Relaxed structures from a DFT study of the reaction Si2H6(g) → SiH3* + SiH3* (dissociative adsorption; SiH3 goes to the P atom and SiH3 to the Si atom) at the two atoms of one dimer (bare Si and bare P) on otherwise H-covered Si(001)-2×1

They can include metastable forms and reference structures, such as a clean host or a free molecule. Learned potentials proposed many of the starting structures, and made any amorphous part.

A slab (H52PSi113, net moment 1 μB), relaxed in r2SCAN+rVV10 with the first 64 atoms held:
166
Lattice="15.3748 0 0 0 15.3748 0 0 0 27.5" pbc="T T F"
H 1.922 0.789 6
H 5.766 0.789 6
H 9.609 0.789 6
H 13.453 0.789 6
H 1.922 3.055 6
H 5.766 3.055 6
H 9.609 3.055 6
H 13.453 3.055 6
H 1.922 4.633 6
H 5.766 4.633 6
H 9.609 4.633 6
H 13.453 4.633 6
H 1.922 6.899 6
H 5.766 6.899 6
H 9.609 6.899 6
H 13.453 6.899 6
H 1.922 8.476 6
H 5.766 8.476 6
H 9.609 8.476 6
H 13.453 8.476 6
H 1.922 10.742 6
H 5.766 10.742 6
H 9.609 10.742 6
H 13.453 10.742 6
H 1.922 12.32 6
H 5.766 12.32 6
H 9.609 12.32 6
H 13.453 12.32 6
H 1.922 14.586 6
H 5.766 14.586 6
H 9.609 14.586 6
H 13.453 14.586 6
Si 1.922 1.922 6.968
Si 5.766 1.922 6.968
Si 9.609 1.922 6.968
Si 13.453 1.922 6.968
Si 1.922 5.766 6.968
Si 5.766 5.766 6.968
Si 9.609 5.766 6.968
Si 13.453 5.766 6.968
Si 1.922 9.609 6.968
Si 5.766 9.609 6.968
Si 9.609 9.609 6.968
Si 13.453 9.609 6.968
Si 1.922 13.453 6.968
Si 5.766 13.453 6.968
Si 9.609 13.453 6.968
Si 13.453 13.453 6.968
Si 0 1.922 8.327
Si 3.844 1.922 8.327
Si 7.687 1.922 8.327
Si 11.531 1.922 8.327
Si 0 5.766 8.327
Si 3.844 5.766 8.327
Si 7.687 5.766 8.327
Si 11.531 5.766 8.327
Si 0 9.609 8.327
Si 3.844 9.609 8.327
Si 7.687 9.609 8.327
Si 11.531 9.609 8.327
Si 0 13.453 8.327
Si 3.844 13.453 8.327
Si 7.687 13.453 8.327
Si 11.531 13.453 8.327
Si 3.879 0 9.685
Si 7.658 0 9.687
Si 11.567 0 9.683
Si 15.344 0 9.685
Si 3.877 3.845 9.687
Si 7.65 3.842 9.683
Si 11.568 3.842 9.68
Si 15.338 3.847 9.689
Si 3.875 7.687 9.686
Si 7.646 7.687 9.677
Si 11.563 7.687 9.681
Si 15.346 7.687 9.681
Si 3.877 11.529 9.687
Si 7.65 11.532 9.683
Si 11.568 11.532 9.68
Si 15.339 11.528 9.689
Si 9.611 3.829 10.944
Si 9.6 7.687 10.942
Si 9.611 11.546 10.943
Si 1.924 0 10.959
Si 9.616 0 10.959
Si 1.921 3.845 10.961
Si 1.922 7.687 10.962
Si 1.922 11.529 10.961
Si 5.768 0 11.128
Si 13.454 0 11.126
Si 5.768 3.848 11.135
Si 13.445 3.851 11.135
Si 5.766 7.687 11.129
Si 13.457 7.687 11.117
Si 5.767 11.527 11.135
Si 13.446 11.524 11.135
Si 9.603 5.758 12.24
Si 9.604 9.617 12.239
Si 1.925 1.922 12.275
Si 9.618 1.921 12.273
Si 1.92 5.766 12.279
Si 1.921 9.609 12.28
Si 1.925 13.452 12.275
Si 9.617 13.454 12.274
Si 5.769 1.923 12.532
Si 13.455 1.923 12.527
Si 5.769 5.775 12.54
Si 13.441 5.783 12.536
Si 5.768 9.6 12.54
Si 13.441 9.591 12.536
Si 5.769 13.452 12.532
Si 13.455 13.452 12.527
Si 11.382 5.84 13.746
Si 11.383 9.535 13.745
Si 0.111 1.922 13.767
Si 3.736 1.923 13.771
Si 7.806 1.921 13.764
Si 11.428 1.941 13.77
Si 0.101 5.766 13.769
Si 3.733 5.767 13.779
Si 7.818 5.752 13.762
Si 0.102 9.608 13.769
Si 3.733 9.608 13.782
Si 7.819 9.625 13.759
Si 11.428 13.434 13.77
Si 0.111 13.453 13.767
Si 3.736 13.452 13.771
Si 7.806 13.454 13.766
Si 8.583 7.69 14.858
Si 0.718 0 14.987
Si 3.126 0 14.989
Si 8.414 0.001 14.985
Si 10.822 0 14.986
Si 0.713 3.844 14.988
Si 3.122 3.843 14.994
Si 8.424 3.836 14.987
Si 10.829 3.889 14.981
Si 0.7 7.687 14.989
Si 3.102 7.686 14.99
P 10.897 7.688 15.046
Si 0.713 11.531 14.988
Si 3.122 11.532 14.994
Si 8.425 11.539 14.987
Si 10.83 11.486 14.98
H 5.859 5.973 16.107
H 5.869 9.412 16.1
H 0.181 0 16.38
H 3.66 0 16.384
H 7.878 0.001 16.379
H 11.354 0 16.381
H 0.177 3.841 16.382
H 3.654 3.842 16.389
H 7.884 3.824 16.377
H 11.367 3.89 16.374
H 0.17 7.687 16.384
H 3.605 7.682 16.399
H 0.177 11.533 16.382
H 3.653 11.536 16.39
H 7.886 11.541 16.377
H 11.368 11.486 16.373
Si 6.206 6.521 17.446
Si 6.097 8.865 17.466
H 7.571 6.058 17.804
H 7.361 9.437 17.995
H 4.972 9.319 18.325
H 5.242 5.955 18.427

A slab (H52PSi113, net moment 1 μB), relaxed in r2SCAN+rVV10 with the first 64 atoms held:
166
Lattice="15.3748 0 0 0 15.3748 0 0 0 27.5" pbc="T T F"
H 1.922 0.789 6
H 5.766 0.789 6
H 9.609 0.789 6
H 13.453 0.789 6
H 1.922 3.055 6
H 5.766 3.055 6
H 9.609 3.055 6
H 13.453 3.055 6
H 1.922 4.633 6
H 5.766 4.633 6
H 9.609 4.633 6
H 13.453 4.633 6
H 1.922 6.899 6
H 5.766 6.899 6
H 9.609 6.899 6
H 13.453 6.899 6
H 1.922 8.476 6
H 5.766 8.476 6
H 9.609 8.476 6
H 13.453 8.476 6
H 1.922 10.742 6
H 5.766 10.742 6
H 9.609 10.742 6
H 13.453 10.742 6
H 1.922 12.32 6
H 5.766 12.32 6
H 9.609 12.32 6
H 13.453 12.32 6
H 1.922 14.586 6
H 5.766 14.586 6
H 9.609 14.586 6
H 13.453 14.586 6
Si 1.922 1.922 6.968
Si 5.766 1.922 6.968
Si 9.609 1.922 6.968
Si 13.453 1.922 6.968
Si 1.922 5.766 6.968
Si 5.766 5.766 6.968
Si 9.609 5.766 6.968
Si 13.453 5.766 6.968
Si 1.922 9.609 6.968
Si 5.766 9.609 6.968
Si 9.609 9.609 6.968
Si 13.453 9.609 6.968
Si 1.922 13.453 6.968
Si 5.766 13.453 6.968
Si 9.609 13.453 6.968
Si 13.453 13.453 6.968
Si 0 1.922 8.327
Si 3.844 1.922 8.327
Si 7.687 1.922 8.327
Si 11.531 1.922 8.327
Si 0 5.766 8.327
Si 3.844 5.766 8.327
Si 7.687 5.766 8.327
Si 11.531 5.766 8.327
Si 0 9.609 8.327
Si 3.844 9.609 8.327
Si 7.687 9.609 8.327
Si 11.531 9.609 8.327
Si 0 13.453 8.327
Si 3.844 13.453 8.327
Si 7.687 13.453 8.327
Si 11.531 13.453 8.327
Si 3.879 0 9.686
Si 7.658 0 9.688
Si 11.564 0 9.686
Si 15.342 0 9.685
Si 3.878 3.845 9.687
Si 7.65 3.842 9.683
Si 11.568 3.841 9.679
Si 15.339 3.846 9.688
Si 3.875 7.687 9.686
Si 7.647 7.687 9.677
Si 11.563 7.687 9.68
Si 15.346 7.687 9.681
Si 3.878 11.53 9.687
Si 7.65 11.533 9.683
Si 11.568 11.533 9.679
Si 15.339 11.529 9.688
Si 9.611 3.827 10.942
Si 9.6 7.687 10.941
Si 9.611 11.547 10.942
Si 1.924 0 10.959
Si 9.613 0 10.967
Si 1.922 3.845 10.96
Si 1.922 7.687 10.962
Si 1.922 11.53 10.96
Si 5.769 0 11.132
Si 13.452 0 11.128
Si 5.767 3.848 11.136
Si 13.446 3.848 11.132
Si 5.765 7.687 11.128
Si 13.457 7.687 11.115
Si 5.768 11.527 11.136
Si 13.446 11.526 11.132
Si 9.604 5.756 12.236
Si 9.604 9.618 12.236
Si 1.924 1.923 12.275
Si 9.614 1.924 12.28
Si 1.922 5.766 12.279
Si 1.922 9.609 12.279
Si 1.924 13.452 12.275
Si 9.614 13.45 12.28
Si 5.77 1.924 12.536
Si 13.452 1.924 12.529
Si 5.768 5.776 12.54
Si 13.442 5.78 12.53
Si 5.768 9.598 12.54
Si 13.442 9.595 12.53
Si 5.77 13.451 12.536
Si 13.452 13.451 12.529
Si 11.385 5.838 13.737
Si 11.386 9.537 13.737
Si 0.11 1.923 13.767
Si 3.735 1.924 13.771
Si 7.804 1.927 13.777
Si 11.426 1.944 13.775
Si 0.1 5.765 13.765
Si 3.733 5.77 13.781
Si 7.82 5.755 13.757
Si 0.1 9.61 13.765
Si 3.732 9.605 13.781
Si 7.82 9.62 13.757
Si 7.804 13.448 13.777
Si 11.426 13.431 13.775
Si 0.11 13.452 13.767
Si 3.735 13.451 13.771
Si 8.599 7.687 14.844
Si 0.717 0 14.987
Si 3.125 0 14.989
Si 8.413 0 14.99
Si 10.822 0 14.988
Si 0.713 3.845 14.988
Si 3.123 3.845 14.993
Si 8.421 3.849 14.997
Si 10.828 3.895 14.986
Si 0.695 7.687 14.982
Si 3.095 7.688 14.993
P 10.911 7.688 15.031
Si 0.713 11.53 14.988
Si 3.123 11.53 14.993
Si 8.421 11.526 14.997
Si 10.828 11.48 14.985
H 0.18 0 16.38
H 3.659 0 16.383
H 7.881 0 16.385
H 11.353 0 16.384
H 0.176 3.844 16.381
H 3.655 3.843 16.389
H 7.878 3.864 16.388
H 11.37 3.9 16.377
H 0.159 7.687 16.376
H 3.579 7.689 16.403
H 0.176 11.531 16.38
H 3.655 11.532 16.388
H 7.88 11.509 16.388
H 11.37 11.476 16.376
H 6.051 6.457 16.487
H 6.067 8.872 16.539
Si 6.311 7.644 17.346
H 9.234 6.407 17.782
H 9.244 8.829 17.848
Si 8.486 7.61 18.229
H 5.307 7.627 18.447
H 8.407 7.569 19.718

A slab (H52PSi113, net moment 1 μB), relaxed in r2SCAN+rVV10 with the first 64 atoms held:
166
Lattice="15.3748 0 0 0 15.3748 0 0 0 27.5" pbc="T T F"
H 1.922 0.789 6
H 5.766 0.789 6
H 9.609 0.789 6
H 13.453 0.789 6
H 1.922 3.055 6
H 5.766 3.055 6
H 9.609 3.055 6
H 13.453 3.055 6
H 1.922 4.633 6
H 5.766 4.633 6
H 9.609 4.633 6
H 13.453 4.633 6
H 1.922 6.899 6
H 5.766 6.899 6
H 9.609 6.899 6
H 13.453 6.899 6
H 1.922 8.476 6
H 5.766 8.476 6
H 9.609 8.476 6
H 13.453 8.476 6
H 1.922 10.742 6
H 5.766 10.742 6
H 9.609 10.742 6
H 13.453 10.742 6
H 1.922 12.32 6
H 5.766 12.32 6
H 9.609 12.32 6
H 13.453 12.32 6
H 1.922 14.586 6
H 5.766 14.586 6
H 9.609 14.586 6
H 13.453 14.586 6
Si 1.922 1.922 6.968
Si 5.766 1.922 6.968
Si 9.609 1.922 6.968
Si 13.453 1.922 6.968
Si 1.922 5.766 6.968
Si 5.766 5.766 6.968
Si 9.609 5.766 6.968
Si 13.453 5.766 6.968
Si 1.922 9.609 6.968
Si 5.766 9.609 6.968
Si 9.609 9.609 6.968
Si 13.453 9.609 6.968
Si 1.922 13.453 6.968
Si 5.766 13.453 6.968
Si 9.609 13.453 6.968
Si 13.453 13.453 6.968
Si 0 1.922 8.327
Si 3.844 1.922 8.327
Si 7.687 1.922 8.327
Si 11.531 1.922 8.327
Si 0 5.766 8.327
Si 3.844 5.766 8.327
Si 7.687 5.766 8.327
Si 11.531 5.766 8.327
Si 0 9.609 8.327
Si 3.844 9.609 8.327
Si 7.687 9.609 8.327
Si 11.531 9.609 8.327
Si 0 13.453 8.327
Si 3.844 13.453 8.327
Si 7.687 13.453 8.327
Si 11.531 13.453 8.327
Si 3.878 0 9.686
Si 7.658 0 9.687
Si 11.566 0 9.685
Si 15.343 0 9.685
Si 3.876 3.845 9.686
Si 7.652 3.842 9.68
Si 11.569 3.843 9.682
Si 15.338 3.847 9.689
Si 3.874 7.687 9.685
Si 7.649 7.687 9.677
Si 11.564 7.687 9.683
Si 15.345 7.687 9.682
Si 3.876 11.53 9.686
Si 7.651 11.534 9.679
Si 11.57 11.532 9.681
Si 15.338 11.529 9.689
Si 9.61 3.828 10.943
Si 9.601 7.686 10.944
Si 9.61 11.548 10.941
Si 1.923 0 10.959
Si 9.613 -0.001 10.964
Si 1.92 3.845 10.961
Si 1.921 7.687 10.962
Si 1.92 11.53 10.961
Si 5.769 0 11.129
Si 13.454 0 11.128
Si 5.769 3.843 11.128
Si 13.448 3.854 11.14
Si 5.767 7.687 11.124
Si 13.458 7.687 11.121
Si 5.768 11.533 11.127
Si 13.448 11.523 11.139
Si 9.604 5.755 12.242
Si 9.602 9.62 12.234
Si 1.923 1.923 12.276
Si 9.613 1.922 12.276
Si 1.918 5.766 12.28
Si 1.919 9.609 12.279
Si 1.924 13.453 12.275
Si 9.615 13.452 12.278
Si 5.77 1.923 12.532
Si 13.455 1.924 12.53
Si 5.77 5.768 12.527
Si 13.447 5.787 12.547
Si 5.769 9.606 12.524
Si 13.448 9.589 12.542
Si 5.77 13.453 12.532
Si 13.454 13.451 12.531
Si 11.382 9.546 13.738
Si 7.811 9.628 13.749
Si 0.112 1.924 13.771
Si 3.736 1.923 13.769
Si 7.804 1.924 13.773
Si 11.426 1.942 13.769
Si 7.812 5.747 13.755
Si 0.11 5.772 13.786
Si 3.74 5.763 13.765
Si 11.382 5.833 13.75
Si 0.11 9.603 13.783
Si 3.74 9.612 13.765
Si 11.426 13.434 13.775
Si 0.112 13.452 13.77
Si 3.736 13.453 13.769
Si 7.803 13.453 13.772
Si 8.548 7.69 14.853
Si 0.719 0 14.989
Si 3.128 0 14.988
Si 8.413 0.001 14.989
Si 10.821 0.002 14.987
Si 0.718 3.844 14.995
Si 3.128 3.844 14.99
Si 8.42 3.842 14.997
Si 10.827 3.884 14.99
Si 0.749 7.688 14.999
Si 3.151 7.688 14.982
P 10.859 7.696 15.007
Si 0.719 11.532 14.993
Si 3.129 11.531 14.988
Si 8.417 11.532 14.991
Si 10.824 11.485 14.987
H 0.184 -0.001 16.382
H 3.663 0 16.382
H 7.879 0 16.383
H 11.353 0.005 16.382
H 0.187 3.838 16.391
H 3.666 3.846 16.382
H 7.874 3.854 16.386
H 11.374 3.856 16.378
H 0.264 7.69 16.409
H 3.689 7.689 16.375
H 0.188 11.537 16.388
H 3.666 11.529 16.381
H 7.873 11.513 16.38
H 11.363 11.478 16.379
H 13.268 6.121 16.465
H 13.227 8.451 17.113
H 10 5.889 17.571
Si 12.992 7.063 17.585
Si 10.805 6.826 18.398
H 10.118 8.143 18.414
H 13.987 6.775 18.656
H 10.824 6.295 19.789
